Relaxed structures: LaFAt2

Sheets with different numbers of (0001) layers were taken from layered LaFAt2, stacked as in the bulk. Indices refer to the conventional cell of the ordered crystal (R3m). Each sheet stands free in vacuum, and its atoms and in-plane lattice relaxed.

LaFAt2 (R3m), relaxed in rVV10 (our DFT code):
{"group": "R3m", "cell": {"a": 4.349, "c": 24.351}, "sites": [["At", "3a", 0, 0, 0.2363], ["At", "3a", 0, 0, 0.4307], ["F", "3a", 0, 0, 0.6668], ["La", "3a", 0, 0, 0.0001]]}

A sheet of LaFAt2 (R3m), 1 layer, relaxed in HSE06+D3 (VASP):
4
Lattice="4.3175 0 0 -2.1587 3.739 0 0 0 17.7322" pbc="T T F"
At 2.159 1.246 6.542
La 0 0 8.866
F 0 2.493 8.866
At 2.159 1.246 11.19

A sheet of LaFAt2 (R3m), 1 layer, relaxed in rVV10 (our DFT code):
4
Lattice="4.3483 0 0 -2.1742 3.7658 0 0 0 17.7322" pbc="T T F"
At 2.174 1.255 6.499
La 0 0 8.866
F 0 2.511 8.866
At 2.174 1.255 11.233

A sheet of LaFAt2 (R3m), 1 layer, relaxed in r2SCAN+D3(BJ) (our DFT code):
4
Lattice="4.3255 0 0 -2.1628 3.746 0 0 0 17.7322" pbc="T T F"
At 2.163 1.249 6.532
La 0 0 8.866
F 0 2.497 8.866
At 2.163 1.249 11.2

A sheet of LaFAt2 (R3m), 2 layers, relaxed in HSE06+D3 (VASP):
8
Lattice="4.3148 0 0 -2.1574 3.7368 0 0 0 25.852" pbc="T T F"
At 2.157 1.246 6.45
La 0 0 8.774
F 0 2.491 8.777
At 2.157 1.246 11.095
At 0 2.491 14.756
F 0 0 17.075
La 2.157 1.246 17.077
At 0 2.491 19.402

A sheet of LaFAt2 (R3m), 2 layers, relaxed in rVV10 (our DFT code):
8
Lattice="4.3483 0 0 -2.1741 3.7657 0 0 0 25.852" pbc="T T F"
At 2.174 1.255 6.496
La 0 0 8.862
F 0 2.51 8.866
At 2.174 1.255 11.229
At 0 2.51 14.622
F 0 0 16.986
La 2.174 1.255 16.99
At 0 2.51 19.356

A sheet of LaFAt2 (R3m), 2 layers, relaxed in r2SCAN+D3(BJ) (our DFT code):
8
Lattice="4.3222 0 0 -2.1611 3.7431 0 0 0 25.852" pbc="T T F"
At 2.161 1.248 6.499
La 0 0 8.833
F 0 2.495 8.836
At 2.161 1.248 11.166
At 0 2.495 14.685
F 0 0 17.018
La 2.161 1.248 17.018
At 0 2.495 19.352

A sheet of LaFAt2 (R3m), 3 layers, relaxed in HSE06+D3 (VASP):
12
Lattice="4.3149 0 0 -2.1574 3.7368 0 0 0 33.9718" pbc="T T F"
At 2.157 1.246 6.359
La 0 0 8.684
F 0 2.491 8.685
At 2.157 1.246 11.005
At 0 2.491 14.665
F 0 0 16.987
La 2.157 1.246 16.986
At 0 2.491 19.306
At 0 0 22.967
F 2.157 1.246 25.285
La 0 2.491 25.288
At 0 0 27.612

A sheet of LaFAt2 (R3m), 3 layers, relaxed in rVV10 (our DFT code):
12
Lattice="4.3484 0 0 -2.1742 3.7658 0 0 0 33.9718" pbc="T T F"
At 2.174 1.255 6.497
La 0 0 8.863
F 0 2.511 8.868
At 2.174 1.255 11.23
At 0 2.511 14.619
F 0 0 16.986
La 2.174 1.255 16.986
At 0 2.511 19.352
At 0 0 22.74
F 2.174 1.255 25.105
La 0 2.511 25.109
At 0 0 27.474

A sheet of LaFAt2 (R3m), 3 layers, relaxed in r2SCAN+D3(BJ) (our DFT code):
12
Lattice="4.3201 0 0 -2.1601 3.7413 0 0 0 33.9718" pbc="T T F"
At 2.16 1.247 6.471
La 0 0 8.806
F 0 2.494 8.809
At 2.16 1.247 11.14
At 0 2.494 14.653
F 0 0 16.986
La 2.16 1.247 16.986
At 0 2.494 19.318
At 0 0 22.831
F 2.16 1.247 25.164
La 0 2.494 25.166
At 0 0 27.501

A sheet of LaFAt2 (R3m), 4 layers, relaxed in HSE06+D3 (VASP):
16
Lattice="4.3156 0 0 -2.1578 3.7374 0 0 0 42.0915" pbc="T T F"
At 2.158 1.246 6.272
La 0 0 8.596
F 0 2.492 8.598
At 2.158 1.246 10.918
At 0 2.492 14.579
F 0 0 16.899
La 2.158 1.246 16.899
At 0 2.492 19.219
At 0 0 22.872
F 2.158 1.246 25.192
La 0 2.492 25.193
At 0 0 27.512
At 2.158 1.246 31.173
La 0 0 33.495
F 0 2.492 33.492
At 2.158 1.246 35.82

A sheet of LaFAt2 (R3m), 4 layers, relaxed in rVV10 (our DFT code):
16
Lattice="4.3484 0 0 -2.1742 3.7659 0 0 0 42.0915" pbc="T T F"
At 2.174 1.255 6.498
La 0 0 8.864
F 0 2.511 8.868
At 2.174 1.255 11.231
At 0 2.511 14.62
F 0 0 16.987
La 2.174 1.255 16.987
At 0 2.511 19.353
At 0 0 22.737
F 2.174 1.255 25.105
La 0 2.511 25.105
At 0 0 27.471
At 2.174 1.255 30.859
La 0 0 33.228
F 0 2.511 33.224
At 2.174 1.255 35.593

A sheet of LaFAt2 (R3m), 4 layers, relaxed in r2SCAN+D3(BJ) (our DFT code):
16
Lattice="4.3208 0 0 -2.1604 3.7419 0 0 0 42.0915" pbc="T T F"
At 2.16 1.247 6.438
La 0 0 8.772
F 0 2.495 8.774
At 2.16 1.247 11.106
At 0 2.495 14.624
F 0 0 16.956
La 2.16 1.247 16.957
At 0 2.495 19.289
At 0 0 22.802
F 2.16 1.247 25.135
La 0 2.495 25.135
At 0 0 27.467
At 2.16 1.247 30.985
La 0 0 33.319
F 0 2.495 33.317
At 2.16 1.247 35.654
